Relaxed structures from a DFT study of these cases:
- bulk wurtzite Al0.67Sc0.33N; ordered alloy with zigzag chains of the rarer cation, stress-free
- bulk fluorite-type NiSi2; stress-free
- a shorted capacitor of wurtzite Al0.67Sc0.33N (0001) between Si-ended NiSi2(111) electrodes; 8 cation planes thick, ordered alloy with zigzag chains of the rarer cation, fluorite-type NiSi2 strained to fit the film, abrupt single-domain model

They can include metastable forms, forms that only their symmetry keeps from distorting, and reference structures, such as a clean host or a free molecule. Many lattices were held, and may come from another functional. Learned potentials proposed many of the starting structures, and made any amorphous part.

A periodic stack of film and electrode (48 Al, 72 N, 21 Ni, 24 Sc and 42 Si atoms), relaxed in r2SCAN+rVV10 with its third lattice vector free:
207
Lattice="0 9.8101 0 -8.4546 4.9051 0 -2.9759 3.3606 30.1894" pbc="T T T"
Al -5.44 6.564 0.019
Al -0.086 6.806 0.026
Al -5.827 13.048 0.04
N -6.413 4.985 0.067
N -2.741 1.856 1.727
N -8.306 8.058 1.783
N -2.672 8.181 1.789
N -5.412 6.845 1.861
N -5.795 9.887 1.925
N -8.337 11.806 1.891
N -5.524 12.916 1.883
N -2.963 4.965 2.038
N -8.573 14.889 2.102
Sc -0.835 5.027 2.206
Sc -6.432 4.995 2.269
Al -0.964 1.812 2.447
Al -3.763 3.288 2.44
Al -3.671 6.694 2.439
Al -6.549 8.202 2.426
Sc -3.713 9.908 2.372
Al -0.912 8.317 2.47
Al -6.588 11.551 2.48
N -1.039 1.924 4.313
N -3.825 3.192 4.316
N -3.78 6.802 4.322
N -6.641 8.119 4.308
N -0.994 8.17 4.347
N -6.636 11.649 4.354
N -6.378 4.999 4.541
N -0.766 5.019 4.507
N -3.603 9.91 4.505
Sc -2.842 4.988 4.773
Sc -8.466 14.86 4.778
Al -5.574 6.681 4.903
Al -2.765 8.243 4.941
Al -8.426 8.252 4.906
Sc -5.689 9.886 4.884
Al -8.429 11.597 4.914
Al -2.791 11.586 4.939
Al -5.598 13.119 4.914
N -5.514 6.797 6.792
N -8.34 8.129 6.794
N -2.702 8.145 6.816
N -8.345 11.701 6.805
N -2.704 11.682 6.813
N -5.519 13.021 6.802
N -2.94 5.003 6.972
N -5.758 9.904 7.016
N -8.561 14.828 6.987
Sc -6.476 5.004 7.271
Sc -0.856 5.01 7.28
Sc -3.671 9.912 7.336
Al -0.921 1.78 7.395
Al -3.741 3.326 7.388
Al -3.736 6.684 7.383
Al -6.567 8.222 7.401
Al -0.917 8.249 7.39
Al -6.568 11.59 7.397
N -0.999 1.875 9.282
N -3.814 3.222 9.268
N -3.812 6.788 9.265
N -6.639 8.128 9.276
N -0.998 8.149 9.281
N -6.637 11.683 9.276
N -6.404 5 9.497
N -9.228 9.912 9.469
N -3.598 9.915 9.495
Sc -2.864 5.003 9.779
Sc -5.687 9.908 9.808
Sc -8.49 14.822 9.793
Al -5.587 6.694 9.858
Al -8.416 8.23 9.864
Al -2.781 8.231 9.871
Al -8.417 11.597 9.856
Al -2.78 11.596 9.877
Al -5.587 13.117 9.863
N -5.501 6.805 11.731
N -8.328 8.128 11.741
N -2.704 8.133 11.749
N -8.336 11.708 11.731
N -5.5 13.001 11.739
N -2.694 11.697 11.755
N -2.948 4.999 11.955
N -5.756 9.91 12.003
N -8.56 14.824 12.055
Sc -6.414 4.998 12.185
Sc -9.293 9.918 12.226
Sc -3.65 9.921 12.277
Al -9.394 13.109 12.345
Al -3.743 3.311 12.377
Al -9.387 6.729 12.357
Al -3.741 6.692 12.356
Al -6.561 8.207 12.366
Al -6.577 11.607 12.371
N -3.823 6.792 14.229
N -6.638 8.078 14.244
N -6.679 11.723 14.249
N -9.478 13.042 14.232
N -3.826 3.202 14.262
N -6.385 4.983 14.335
N -9.447 6.814 14.252
N -9.198 9.925 14.346
Sc -8.453 14.819 14.443
N -3.564 9.94 14.468
Sc -5.698 9.913 14.647
Sc -2.829 4.998 14.7
Al -5.595 6.629 14.846
Al -2.794 8.232 14.837
Al -8.41 8.271 14.844
Al -8.455 11.598 14.861
Al -2.746 11.614 14.894
Al -5.615 13.139 14.87
N -5.513 6.686 16.739
N -2.79 8.124 16.712
N -8.31 8.236 16.715
N -5.788 9.89 16.733
N -8.433 11.728 16.746
N -2.939 4.965 16.8
N -2.637 11.719 16.819
N -5.556 12.985 16.761
Sc -3.732 9.934 17.133
Al -6.511 8.22 17.231
Al -3.716 6.599 17.317
Al -6.624 11.501 17.289
Al -3.749 3.363 17.372
Sc -9.373 9.96 17.461
Al -9.376 7.02 17.588
Al -9.617 12.909 17.599
Sc -6.266 4.942 17.669
Si -8.503 14.509 19.201
Si -2.322 6.743 19.594
Si -4.754 4.107 19.744
Si -5.969 7.746 19.694
Si -9.774 8.389 19.714
Si -7.2 11.149 19.736
Ni -8.036 6.846 19.785
Si -3.81 10.448 19.765
Ni -2.02 8.924 20.083
Ni -4.376 6.278 20.407
Ni -6.882 13.37 20.445
Ni -9.212 10.381 20.594
Si -10.039 15.967 20.586
Ni -3.253 12.539 20.688
Ni -5.731 9.722 20.758
Si -6.459 5.667 21.156
Si -3.932 8.393 21.176
Si -7.738 8.779 21.244
Si -8.882 12.558 21.197
Si -5.323 11.88 21.307
Si -2.83 4.862 21.354
N -9.482 15.622 22.19
Si -10.308 14.079 22.687
Si -4.394 6.315 22.757
Si -6.864 13.338 22.771
Si -8.151 6.818 22.859
Si -9.243 10.48 22.868
Si -5.707 9.764 22.962
Si -3.249 12.603 22.997
Ni -6.411 5.629 23.548
Ni -3.934 8.435 23.451
Ni -5.323 11.885 23.641
Ni -8.863 12.626 23.561
Ni -2.813 4.946 23.71
Ni -7.725 8.957 23.661
Ni -10.131 16.149 23.997
Si -4.845 4.169 24.436
Si -7.337 11.151 24.434
Si -5.991 7.695 24.484
Si -3.694 10.476 24.507
Si -10.857 11.957 24.477
Si -8.401 14.683 24.562
Si -9.703 8.418 24.709
Si -4.015 8.402 25.776
Si -6.34 5.592 26.003
Si -5.302 11.83 26.027
Si -8.902 12.662 25.994
Si -2.788 4.956 26.144
Si -7.699 9.027 26.162
Si -10.084 16.122 26.253
Ni -7.375 11.214 26.675
Ni -4.802 13.9 26.694
Ni -5.886 7.727 26.789
Ni -3.754 10.346 26.792
Ni -10.932 12.08 26.767
Ni -8.322 14.69 26.768
Ni -9.714 8.4 27.074
Si -4.35 6.131 27.687
Si -9.406 10.755 27.743
Si -6.768 13.242 27.706
Si -7.687 6.832 27.763
Si -5.939 9.876 27.762
Si -3.462 12.306 27.791
Si -10.318 14.264 27.801
N -4.209 5.631 29.401
N -7.133 6.491 29.433
N -6.55 10.06 29.503
N -9.577 11.25 29.485
N -3.851 11.825 29.546
N -9.832 14.924 29.474
N -6.606 13.232 29.554
Al -5.918 5.148 30.035
Sc -5.758 8.161 29.988
Sc -8.716 13.196 29.965
Sc -11.347 8.725 30.121
Al -11.398 11.724 30.112
Al -5.667 11.655 30.106
N -3.772 8.464 30.166
